Relaxed structures from a DFT study of a Si dangling bond (backed by two C and one N) near the interface of nitrided SiO2 on 4H-SiC(11-20)

They can include metastable forms and reference structures, such as a clean host or a free molecule. Learned potentials proposed many of the starting structures, and made any amorphous part.

A reaction's end (C68H6N13O60Si107, net moment 1 μB), relaxed in r2SCAN:
254
Lattice="10.6618 0 0 0 10.0772 0 0.2082 1.0451 27.3764" pbc="T T T"
Si 2.638 0.174 0.6
C 2.727 2.134 0.558
Si 0.952 2.885 0.634
Si 8.018 0.403 0.731
Si 9.954 5.389 0.683
Si 6.2 7.819 0.712
C 6.306 9.692 0.7
Si 6.271 2.856 0.779
N 0.88 4.647 0.848
Si 4.591 5.289 0.774
Si 0.937 7.845 0.774
N 1.008 9.609 0.848
N 7.857 2.154 0.904
N 6.216 4.609 0.892
N 4.626 7.041 0.902
N 10.011 7.14 0.897
C 0.046 2.132 2.129
C 8.938 4.671 2.121
C 3.622 9.663 2.126
Si 0.079 0.243 2.171
Si 5.38 0.267 2.2
C 5.352 2.15 2.241
Si 3.587 2.749 2.201
Si 8.916 2.781 2.174
C 3.587 4.646 2.215
Si 1.823 5.276 2.201
Si 7.168 5.288 2.196
C 1.878 7.158 2.218
C 7.208 7.175 2.15
Si 3.649 7.756 2.207
Si 8.982 7.803 2.181
C 8.966 9.704 2.157
Si 2.724 0.223 3.711
Si 8.074 0.253 3.736
C 2.699 2.123 3.724
C 8.069 2.156 3.748
Si 0.924 2.757 3.721
C 0.94 4.649 3.745
Si 9.826 5.287 3.725
C 9.835 7.189 3.747
Si 6.302 7.803 3.733
C 0.943 9.691 3.738
C 6.291 9.695 3.727
Si 6.276 2.771 3.762
C 6.29 4.665 3.756
Si 4.499 5.278 3.76
C 4.522 7.18 3.763
Si 0.962 7.798 3.754
Si 0.066 0.245 5.282
Si 5.4 0.244 5.273
C 0.056 2.138 5.272
C 5.388 2.14 5.287
Si 3.606 2.756 5.275
Si 8.945 2.767 5.289
C 3.61 4.646 5.287
C 8.944 4.656 5.27
Si 1.832 5.278 5.284
Si 7.17 5.288 5.289
C 1.847 7.175 5.284
C 7.181 7.182 5.274
Si 3.626 7.801 5.289
Si 8.955 7.805 5.285
C 3.62 9.691 5.262
C 8.951 9.694 5.277
C 2.724 2.139 6.819
C 8.056 2.143 6.827
Si 0.946 2.762 6.815
Si 6.279 2.767 6.825
C 0.948 4.65 6.82
C 6.281 4.656 6.825
Si 4.503 5.282 6.824
Si 9.836 5.284 6.815
C 4.511 7.178 6.825
C 9.842 7.18 6.819
Si 0.957 7.802 6.819
Si 6.287 7.805 6.814
C 0.954 9.691 6.823
C 6.284 9.693 6.812
Si 2.729 10.322 6.814
Si 8.062 10.327 6.82
C 1.848 7.176 8.347
C 7.179 7.181 8.347
C 5.392 2.143 8.357
C 10.722 2.139 8.353
Si 3.616 2.765 8.364
Si 8.945 2.764 8.373
C 3.614 4.653 8.359
C 8.947 4.652 8.353
Si 1.837 5.282 8.357
Si 7.173 5.287 8.361
Si 3.623 7.804 8.361
Si 8.955 7.805 8.355
C 3.619 9.694 8.357
C 8.952 9.694 8.358
Si 0.067 10.323 8.368
Si 5.397 10.327 8.351
C 2.723 2.14 9.908
C 8.061 2.148 9.92
Si 0.943 2.756 9.898
Si 6.284 2.769 9.895
C 0.946 4.648 9.894
C 6.28 4.658 9.896
Si 4.508 5.284 9.893
Si 9.828 5.283 9.894
C 4.519 7.184 9.9
C 9.85 7.178 9.884
Si 0.965 7.799 9.882
Si 6.296 7.809 9.884
C 0.958 9.684 9.914
C 6.289 9.697 9.883
Si 2.732 10.322 9.905
Si 8.068 10.334 9.9
C 10.725 2.116 11.421
C 5.39 2.155 11.426
C 3.63 4.662 11.431
C 8.925 4.661 11.431
Si 1.848 5.278 11.423
Si 7.161 5.296 11.429
C 1.861 7.182 11.403
C 7.184 7.191 11.418
Si 3.638 7.806 11.44
Si 8.976 7.799 11.424
C 8.952 9.692 11.44
Si 5.408 10.332 11.413
Si 3.597 2.77 11.454
Si 8.96 2.774 11.496
C 3.622 9.703 11.454
Si 10.731 10.311 11.464
C 8.004 2.11 13.037
C 2.665 2.154 13.032
Si 0.859 2.751 12.994
Si 6.255 2.778 12.978
C 0.962 4.652 12.969
C 6.275 4.67 13.019
Si 9.856 5.245 12.953
Si 4.487 5.293 12.992
C 4.558 7.176 13.009
C 9.894 7.168 12.955
Si 0.999 7.784 12.957
Si 6.322 7.803 12.972
C 6.301 9.695 12.961
Si 2.713 10.349 12.998
Si 8.08 10.299 12.998
C 0.966 9.667 13.067
N 2.016 7.12 14.237
N 5.233 2.155 14.273
Si 9.147 2.872 14.293
N 3.503 4.632 14.319
N 7.319 7.155 14.287
N 10.644 1.966 14.36
Si 1.893 5.384 14.399
Si 8.945 7.82 14.426
N 9.015 9.593 14.361
Si 5.351 10.465 14.369
Si 3.636 2.877 14.458
Si 7.239 5.398 14.468
Si 3.59 7.825 14.463
C 3.66 9.691 14.484
C 8.988 4.722 14.57
Si 10.635 10.301 14.554
H 3.145 10.048 15.386
O 6.341 10.149 15.615
O 0.924 5.174 15.726
O 6.455 4.911 15.816
O 9.656 7.147 15.76
H 8.309 1.228 15.92
Si 9.988 5.538 15.907
O 4.175 7.289 15.89
N 8.479 2.236 15.98
O 3.138 2.514 15.996
O 0.437 9.859 16.098
H 7.604 2.675 16.259
H 9.155 2.396 16.729
O 4.118 4.674 17.139
Si 5.703 5.03 17.222
Si 6.324 9.98 17.194
Si 3.29 3.314 17.409
O 9.538 5.051 17.397
Si 4.582 7.551 17.421
O 5.076 9.077 17.622
O 7.733 9.348 17.609
Si 0.511 9.957 17.724
O 6.319 1.371 17.83
O 5.792 6.536 17.79
O 0.315 1.443 18.107
O 1.845 3.56 18.064
O 6.379 3.947 18.216
O 1.935 9.471 18.318
O 3.35 7.315 18.438
O 4.153 2.517 18.545
O 10.049 9.139 18.579
Si 5.756 2.552 18.753
Si 0.896 2.651 19.008
Si 9.854 5.033 18.981
Si 8.498 9.285 19.028
O 0.422 6.037 19.319
Si 2.724 8.495 19.35
O 10.268 3.531 19.427
O 7.858 8.035 19.819
O 8.59 5.505 19.887
O 8.239 10.609 19.939
O 3.96 9.252 20.061
O 1.754 2.144 20.271
O 6.266 2.341 20.253
O 1.767 7.904 20.514
Si 0.644 6.778 20.749
Si 8.41 6.863 20.776
Si 7.182 1.211 20.977
O 9.882 7.394 21.231
Si 4.548 9.759 21.474
O 6.131 10.142 21.458
Si 2.324 1.819 21.738
O 3.72 1.025 21.785
O 1.024 5.697 21.896
O 7.448 6.613 22.036
O 8.041 1.96 22.127
O 1.165 0.951 22.471
O 2.639 3.148 22.615
O 9.673 4.108 22.637
O 4.291 8.585 22.552
Si 8.319 3.274 23.047
O 6.993 4.212 22.95
Si 10.835 5.142 23.165
Si 6.83 5.79 23.305
O 5.295 6.303 23.563
Si 4.938 7.881 23.852
O 10.172 6.355 23.97
O 6.394 8.529 24.052
Si 1.023 10.829 24.072
Si 2.318 3.381 24.189
O 1.203 4.531 24.238
O 10.134 10.712 24.438
O 1.917 9.577 24.52
O 8.59 2.785 24.572
O 7.687 5.98 24.674
O 1.652 2.048 24.813
O 8.886 8.257 25.038
O 7.561 10.524 25.006
O 3.605 3.742 25.08
Si 9.096 6.658 25.119
O 4.013 8.22 25.146
Si 8.897 1.329 25.198
Si 7.432 8.934 25.195
Si 2.853 9.172 25.776
Si 4.048 3.994 26.615
O 9.54 6.125 26.579
O 6.909 8.4 26.619
O 3.396 10.494 26.611
O 9.173 1.311 26.781
O 5.601 3.477 26.823
H 0.418 3.619 26.775
O 4.118 5.623 26.837
O 1.887 8.368 26.794
H 5.975 11.085 27.187

A reaction's end (C68H6N13O60Si107, net moment 1 μB), relaxed in r2SCAN:
254
Lattice="10.6618 0 0 0 10.0772 0 0.2082 1.0451 27.3764" pbc="T T T"
Si 2.64 0.174 0.597
C 2.73 2.135 0.561
Si 0.954 2.884 0.633
Si 8.022 0.403 0.726
Si 9.956 5.389 0.68
Si 6.202 7.819 0.709
C 6.309 9.692 0.699
Si 6.274 2.856 0.779
N 0.881 4.647 0.848
Si 4.594 5.29 0.776
Si 0.94 7.845 0.77
N 1.01 9.609 0.848
N 7.86 2.154 0.905
N 6.219 4.609 0.894
N 4.629 7.041 0.904
N 10.014 7.14 0.896
C 0.048 2.131 2.129
C 8.941 4.67 2.122
C 7.211 7.174 2.149
C 3.625 9.662 2.125
Si 0.081 0.242 2.169
Si 5.382 0.266 2.198
C 5.354 2.149 2.242
Si 3.589 2.748 2.2
Si 8.918 2.78 2.173
C 3.589 4.645 2.217
Si 1.826 5.276 2.199
Si 7.171 5.287 2.195
C 1.88 7.157 2.216
Si 3.651 7.756 2.206
Si 8.985 7.802 2.179
C 8.969 9.703 2.155
Si 2.727 0.221 3.709
Si 8.076 0.251 3.732
C 2.701 2.12 3.724
C 8.071 2.153 3.747
Si 0.926 2.755 3.719
C 0.942 4.647 3.744
Si 9.829 5.285 3.724
C 9.837 7.186 3.746
Si 6.305 7.801 3.73
C 0.946 9.689 3.737
C 6.293 9.693 3.726
Si 6.279 2.77 3.761
C 6.292 4.663 3.756
Si 4.502 5.277 3.759
C 4.524 7.178 3.763
Si 0.964 7.796 3.751
Si 0.069 0.242 5.28
Si 5.402 0.241 5.271
C 0.058 2.135 5.271
C 5.39 2.137 5.287
Si 3.608 2.753 5.273
Si 8.947 2.764 5.286
C 3.612 4.643 5.287
C 8.947 4.653 5.271
Si 1.835 5.275 5.282
Si 7.172 5.285 5.288
C 1.849 7.172 5.284
C 7.183 7.18 5.273
Si 3.628 7.799 5.288
Si 8.958 7.802 5.283
C 3.622 9.688 5.262
C 8.953 9.691 5.274
C 2.726 2.135 6.818
C 8.058 2.139 6.825
Si 0.95 2.758 6.812
Si 6.28 2.763 6.823
C 0.951 4.647 6.819
C 6.283 4.652 6.825
Si 4.506 5.278 6.824
Si 9.839 5.282 6.814
C 4.513 7.175 6.825
C 9.845 7.176 6.817
Si 0.96 7.798 6.818
Si 6.289 7.801 6.811
C 0.957 9.687 6.822
C 6.286 9.689 6.811
Si 2.732 10.318 6.812
Si 8.064 10.322 6.816
C 1.85 7.173 8.349
C 7.181 7.176 8.344
Si 5.398 10.322 8.349
C 0.063 2.134 8.35
C 5.392 2.138 8.355
Si 3.616 2.76 8.362
Si 8.947 2.759 8.364
C 3.617 4.649 8.359
C 8.949 4.647 8.355
Si 1.841 5.279 8.355
Si 7.174 5.282 8.359
Si 3.625 7.8 8.362
Si 8.957 7.798 8.352
C 3.621 9.689 8.355
C 8.955 9.687 8.355
Si 0.069 10.318 8.366
C 2.727 2.135 9.909
C 8.055 2.136 9.905
Si 0.947 2.754 9.892
Si 6.278 2.763 9.894
C 0.95 4.643 9.891
C 6.285 4.652 9.897
Si 4.51 5.281 9.895
Si 9.835 5.274 9.897
C 4.521 7.178 9.901
C 9.851 7.169 9.883
Si 0.968 7.794 9.885
Si 6.298 7.801 9.882
C 0.96 9.683 9.916
C 6.29 9.69 9.88
Si 2.736 10.316 9.905
Si 8.067 10.319 9.896
C 10.719 2.128 11.42
C 5.401 2.152 11.431
C 8.936 4.639 11.444
C 3.631 4.656 11.433
Si 1.845 5.267 11.423
Si 7.162 5.284 11.437
C 1.863 7.174 11.408
C 7.189 7.182 11.411
Si 3.644 7.798 11.446
Si 8.976 7.798 11.418
C 8.953 9.688 11.435
Si 5.413 10.328 11.414
Si 8.938 2.742 11.456
Si 3.61 2.763 11.454
C 3.626 9.695 11.452
Si 10.73 10.309 11.466
C 9.901 7.174 12.949
C 2.672 2.14 13.029
C 8.052 2.115 13.033
Si 0.897 2.719 12.99
Si 6.28 2.771 13.005
C 0.94 4.624 12.968
C 6.279 4.663 13.022
Si 4.494 5.285 12.996
Si 9.856 5.286 12.955
C 4.566 7.169 13.015
Si 1.007 7.788 12.962
Si 6.334 7.799 12.971
C 6.307 9.693 12.956
Si 2.714 10.332 12.998
Si 8.088 10.3 13.002
C 0.962 9.674 13.068
N 5.204 2.119 14.243
N 2.019 7.099 14.229
N 10.582 2.01 14.281
N 3.499 4.619 14.309
N 7.344 7.151 14.265
Si 1.889 5.366 14.402
Si 8.954 7.827 14.428
N 9.023 9.591 14.352
Si 5.343 10.441 14.368
Si 3.634 2.866 14.464
Si 7.253 5.39 14.467
Si 3.593 7.808 14.477
C 3.65 9.672 14.48
Si 10.618 10.348 14.549
Si 8.99 2.785 14.561
C 9.015 4.686 14.551
H 7.154 2.983 15.079
H 3.14 10.032 15.384
O 6.312 10.111 15.614
O 0.933 5.16 15.73
O 9.667 7.13 15.742
O 6.447 5.06 15.831
Si 9.996 5.519 15.91
O 4.163 7.285 15.911
O 3.137 2.518 15.999
O 0.451 9.921 16.078
N 8.638 2.23 16.158
H 8.371 1.269 16.311
H 8.265 2.844 16.866
O 4.129 4.682 17.121
Si 5.707 5.058 17.24
Si 6.303 9.975 17.194
Si 3.294 3.331 17.411
O 9.531 5.085 17.404
Si 4.563 7.553 17.45
O 5.049 9.081 17.633
O 7.709 9.334 17.604
Si 0.513 9.986 17.712
O 6.298 1.356 17.84
O 5.767 6.547 17.855
O 1.854 3.593 18.064
O 0.371 1.445 18.154
O 6.396 3.95 18.194
O 1.926 9.445 18.285
O 4.158 2.541 18.547
O 3.333 7.308 18.465
O 10.038 9.157 18.541
Si 5.765 2.561 18.74
Si 0.912 2.681 19.015
Si 9.855 5.048 18.986
Si 8.495 9.297 19.013
O 0.417 6.061 19.325
O 10.282 3.555 19.438
Si 2.705 8.505 19.352
O 7.868 8.048 19.82
O 8.589 5.515 19.894
O 8.241 10.621 19.926
O 3.931 9.282 20.06
O 6.279 2.364 20.243
O 1.785 2.202 20.284
O 1.751 7.93 20.529
Si 0.638 6.793 20.758
Si 8.409 6.875 20.778
Si 7.184 1.223 20.961
O 9.876 7.401 21.249
O 6.128 10.154 21.437
Si 4.545 9.776 21.466
Si 2.339 1.847 21.744
O 3.729 1.043 21.804
O 1.025 5.708 21.901
O 7.441 6.625 22.036
O 8.04 1.965 22.122
O 1.172 0.978 22.469
O 4.297 8.595 22.541
O 2.654 3.169 22.631
O 9.674 4.113 22.64
O 6.994 4.219 22.949
Si 8.318 3.278 23.041
Si 10.835 5.149 23.166
Si 6.828 5.796 23.301
O 5.292 6.31 23.562
Si 4.938 7.89 23.842
O 10.17 6.36 23.973
O 6.395 8.536 24.049
Si 1.024 10.844 24.066
Si 2.317 3.392 24.198
O 1.198 4.54 24.246
O 10.135 10.719 24.432
O 1.915 9.589 24.517
O 8.586 2.789 24.569
O 7.682 5.988 24.674
O 1.65 2.058 24.82
O 8.887 8.262 25.043
O 7.561 10.527 25.012
O 3.604 3.749 25.088
Si 9.093 6.661 25.118
O 4.013 8.229 25.137
Si 8.898 1.334 25.192
Si 7.432 8.938 25.193
Si 2.853 9.178 25.768
Si 4.05 3.997 26.619
O 9.536 6.126 26.58
O 6.907 8.401 26.617
O 3.398 10.497 26.61
O 9.177 1.316 26.778
O 5.603 3.478 26.826
H 0.419 3.618 26.775
O 4.12 5.625 26.841
O 1.89 8.373 26.79
H 5.978 11.085 27.185

A reaction's end (C68H6N13O60Si107, net moment 1 μB), relaxed in r2SCAN:
254
Lattice="10.6618 0 0 0 10.0772 0 0.2082 1.0451 27.3764" pbc="T T T"
Si 2.638 0.174 0.6
C 2.728 2.134 0.558
Si 0.952 2.885 0.635
Si 8.018 0.403 0.731
Si 9.954 5.389 0.683
Si 6.2 7.819 0.712
C 6.306 9.692 0.701
Si 6.271 2.856 0.779
N 0.88 4.648 0.848
Si 4.591 5.289 0.774
Si 0.937 7.845 0.774
N 1.008 9.609 0.848
N 7.858 2.154 0.904
N 6.216 4.609 0.892
N 4.626 7.041 0.902
N 10.011 7.14 0.897
C 0.046 2.132 2.129
C 8.938 4.671 2.121
C 3.623 9.663 2.126
Si 0.079 0.243 2.171
Si 5.38 0.267 2.2
C 5.352 2.15 2.242
Si 3.587 2.749 2.201
Si 8.916 2.781 2.175
C 3.587 4.646 2.215
Si 1.823 5.277 2.201
Si 7.168 5.287 2.196
C 1.878 7.158 2.218
C 7.208 7.175 2.15
Si 3.649 7.756 2.207
Si 8.983 7.803 2.181
C 8.966 9.704 2.157
Si 2.724 0.223 3.711
Si 8.074 0.253 3.736
C 2.699 2.122 3.724
C 8.069 2.155 3.748
Si 0.924 2.757 3.721
C 0.94 4.649 3.745
Si 9.826 5.287 3.725
C 9.835 7.188 3.747
Si 6.303 7.803 3.733
C 0.944 9.691 3.738
C 6.291 9.695 3.727
Si 6.277 2.771 3.762
C 6.29 4.665 3.756
Si 4.499 5.278 3.76
C 4.522 7.179 3.763
Si 0.962 7.798 3.754
Si 0.066 0.245 5.282
Si 5.4 0.244 5.273
C 0.057 2.138 5.272
C 5.388 2.14 5.287
Si 3.606 2.756 5.275
Si 8.945 2.767 5.289
C 3.61 4.646 5.287
C 8.945 4.656 5.27
Si 1.832 5.277 5.284
Si 7.17 5.288 5.289
C 1.847 7.175 5.285
C 7.181 7.182 5.274
Si 3.626 7.801 5.289
Si 8.955 7.805 5.286
C 3.62 9.69 5.263
C 8.951 9.694 5.277
C 2.724 2.139 6.819
C 8.056 2.143 6.827
Si 0.946 2.762 6.815
Si 6.279 2.766 6.825
C 0.948 4.65 6.82
C 6.281 4.656 6.825
Si 4.503 5.282 6.824
Si 9.837 5.284 6.815
C 4.511 7.178 6.825
C 9.842 7.18 6.819
Si 0.957 7.801 6.819
Si 6.287 7.805 6.814
C 0.954 9.691 6.824
C 6.285 9.693 6.812
Si 2.73 10.322 6.814
Si 8.062 10.327 6.82
C 1.849 7.176 8.347
C 7.179 7.181 8.347
C 5.392 2.143 8.357
C 10.723 2.139 8.353
Si 3.616 2.765 8.364
Si 8.945 2.763 8.373
C 3.614 4.653 8.359
C 8.947 4.652 8.353
Si 1.837 5.281 8.357
Si 7.174 5.287 8.361
Si 3.623 7.804 8.361
Si 8.955 7.805 8.355
C 3.619 9.694 8.357
C 8.952 9.694 8.358
Si 0.067 10.323 8.368
Si 5.397 10.327 8.351
C 2.723 2.14 9.908
C 8.061 2.148 9.92
Si 0.943 2.756 9.898
Si 6.284 2.769 9.895
C 0.946 4.648 9.894
C 6.28 4.658 9.896
Si 4.508 5.284 9.893
Si 9.829 5.283 9.894
C 4.52 7.183 9.9
C 9.85 7.178 9.884
Si 0.965 7.799 9.882
Si 6.296 7.809 9.884
C 0.958 9.684 9.914
C 6.289 9.697 9.883
Si 2.732 10.322 9.905
Si 8.068 10.334 9.9
C 10.725 2.116 11.421
C 5.39 2.155 11.426
C 3.63 4.662 11.431
C 8.925 4.66 11.431
Si 1.848 5.277 11.423
Si 7.161 5.295 11.429
C 1.861 7.181 11.403
C 7.184 7.191 11.418
Si 3.638 7.806 11.44
Si 8.976 7.799 11.424
C 8.952 9.692 11.44
Si 5.408 10.332 11.413
Si 3.597 2.77 11.454
Si 8.96 2.774 11.496
C 3.622 9.703 11.454
Si 10.731 10.311 11.464
C 8.004 2.11 13.037
C 2.665 2.154 13.032
Si 0.859 2.751 12.994
Si 6.255 2.777 12.978
C 0.962 4.652 12.969
C 6.275 4.669 13.019
Si 9.856 5.245 12.952
Si 4.487 5.292 12.992
C 4.558 7.176 13.009
C 9.894 7.168 12.954
Si 0.999 7.783 12.957
Si 6.322 7.803 12.972
C 6.301 9.695 12.961
Si 2.713 10.349 12.998
Si 8.08 10.299 12.998
C 0.966 9.667 13.067
N 2.016 7.12 14.237
N 5.233 2.154 14.272
Si 9.147 2.872 14.293
N 3.503 4.631 14.319
N 7.32 7.154 14.287
N 10.644 1.966 14.361
Si 1.893 5.384 14.399
Si 8.945 7.82 14.426
N 9.015 9.592 14.361
Si 5.351 10.465 14.369
Si 3.636 2.877 14.458
Si 7.239 5.398 14.468
Si 3.59 7.825 14.463
C 3.66 9.691 14.484
C 8.988 4.722 14.57
Si 10.635 10.3 14.554
H 3.144 10.047 15.386
O 6.342 10.15 15.615
O 0.924 5.174 15.726
O 6.455 4.91 15.815
O 9.656 7.147 15.759
H 8.301 1.229 15.916
Si 9.988 5.538 15.907
O 4.173 7.288 15.89
N 8.477 2.235 15.98
O 3.138 2.514 15.996
O 0.437 9.859 16.098
H 7.603 2.679 16.259
H 9.153 2.389 16.729
O 4.119 4.675 17.139
Si 5.703 5.03 17.222
Si 6.323 9.98 17.194
Si 3.29 3.315 17.409
O 9.537 5.052 17.397
Si 4.582 7.551 17.421
O 5.075 9.077 17.621
O 7.733 9.348 17.609
Si 0.511 9.957 17.724
O 6.319 1.371 17.83
O 5.793 6.537 17.788
O 0.315 1.443 18.106
O 1.845 3.56 18.064
O 6.38 3.947 18.216
O 1.935 9.47 18.317
O 3.351 7.315 18.439
O 4.153 2.518 18.545
O 10.048 9.139 18.578
Si 5.756 2.553 18.754
Si 0.896 2.652 19.008
Si 9.854 5.033 18.981
Si 8.498 9.285 19.028
O 0.422 6.037 19.32
O 10.268 3.532 19.426
Si 2.725 8.495 19.35
O 7.858 8.035 19.819
O 8.59 5.505 19.887
O 8.238 10.609 19.939
O 3.96 9.253 20.061
O 1.754 2.144 20.271
O 6.267 2.341 20.253
O 1.767 7.904 20.515
Si 0.644 6.779 20.75
Si 8.41 6.863 20.777
Si 7.182 1.211 20.977
O 9.882 7.394 21.232
Si 4.548 9.759 21.474
O 6.13 10.143 21.459
Si 2.323 1.82 21.738
O 3.719 1.025 21.786
O 1.024 5.698 21.896
O 7.448 6.613 22.037
O 8.041 1.961 22.127
O 1.164 0.952 22.471
O 2.639 3.148 22.615
O 9.674 4.108 22.638
O 4.291 8.585 22.551
Si 8.319 3.274 23.048
O 6.993 4.212 22.951
Si 10.835 5.143 23.166
Si 6.83 5.79 23.306
O 5.295 6.303 23.563
Si 4.938 7.881 23.852
O 10.172 6.355 23.971
O 6.394 8.529 24.052
Si 1.023 10.83 24.072
Si 2.319 3.381 24.189
O 1.203 4.531 24.239
O 10.135 10.712 24.439
O 1.917 9.578 24.52
O 8.591 2.785 24.573
O 7.686 5.981 24.674
O 1.652 2.048 24.814
O 8.886 8.258 25.038
O 7.561 10.524 25.007
O 3.605 3.742 25.08
Si 9.096 6.658 25.119
O 4.013 8.22 25.146
Si 8.897 1.329 25.198
Si 7.432 8.935 25.196
Si 2.853 9.172 25.776
Si 4.048 3.994 26.615
O 9.54 6.125 26.579
O 6.909 8.4 26.62
O 3.396 10.494 26.611
O 9.173 1.311 26.781
O 5.601 3.477 26.823
H 0.418 3.619 26.775
O 4.118 5.623 26.837
O 1.887 8.369 26.794
H 5.975 11.086 27.187
